Relaxed crystal structures

Ga4SnSb2Te (P-4m2), relaxed in r2SCAN+rVV10:
{"group": "P-4m2", "cell": {"a": 4.392, "c": 12.126}, "sites": [["Sn", "1a", 0, 0, 0], ["Te", "1d", 0, 0, 0.5], ["Sb", "2f", 0.5, 0.5, 0.2448], ["Ga", "2g", 0, 0.5, 0.1162], ["Ga", "2g", 0, 0.5, 0.6369]]}
